Relaxed structures: KCuVN2

In KCuVN2, every K atom was replaced by Rb or Cs. Each began in the structure of KCuVN2, and the atoms and the lattice relaxed within its symmetry.

KCuVN2 (P-4m2), spin-polarized, unstable to distortion according to a learned potential, relaxed in PBEsol (Quantum ESPRESSO):
{"group": "P-4m2", "cell": {"a": 3.485, "c": 6.129}, "sites": [["Cu", "1d", 0, 0, 0.5], ["K", "1a", 0, 0, 0], ["N", "2g", 0, 0.5, 0.6512], ["V", "1c", 0.5, 0.5, 0.5]]}

KCuVN2 (P-4m2), spin-polarized, unstable to distortion according to a learned potential, relaxed in LAK (VASP):
{"group": "P-4m2", "cell": {"a": 3.581, "c": 6.18}, "sites": [["Cu", "1d", 0, 0, 0.5], ["K", "1a", 0, 0, 0], ["N", "2g", 0, 0.5, 0.6489], ["V", "1c", 0.5, 0.5, 0.5]]}

RbCuVN2 (P-4m2), spin-polarized, unstable to distortion according to a learned potential, relaxed in PBEsol (Quantum ESPRESSO):
{"group": "P-4m2", "cell": {"a": 3.503, "c": 6.398}, "sites": [["Cu", "1d", 0, 0, 0.5], ["N", "2g", 0, 0.5, 0.6426], ["Rb", "1a", 0, 0, 0], ["V", "1c", 0.5, 0.5, 0.5]]}

CsCuVN2 (P-4m2), spin-polarized, unstable to distortion according to a learned potential, relaxed in LAK (VASP) (doubtful):
{"group": "P-4m2", "cell": {"a": 3.624, "c": 6.85}, "sites": [["Cs", "1a", 0, 0, 0], ["Cu", "1d", 0, 0, 0.5], ["N", "2g", 0, 0.5, 0.6296], ["V", "1c", 0.5, 0.5, 0.5]]}

RbCuVN2 (P-4m2), held on the lattice of KCuVN2, spin-polarized, relaxed in PBEsol (Quantum ESPRESSO):
{"group": "P-4m2", "cell": {"a": 3.485, "c": 6.128}, "sites": [["Cu", "1d", 0, 0, 0.5], ["N", "2g", 0, 0.5, 0.6473], ["Rb", "1a", 0, 0, 0], ["V", "1c", 0.5, 0.5, 0.5]]}
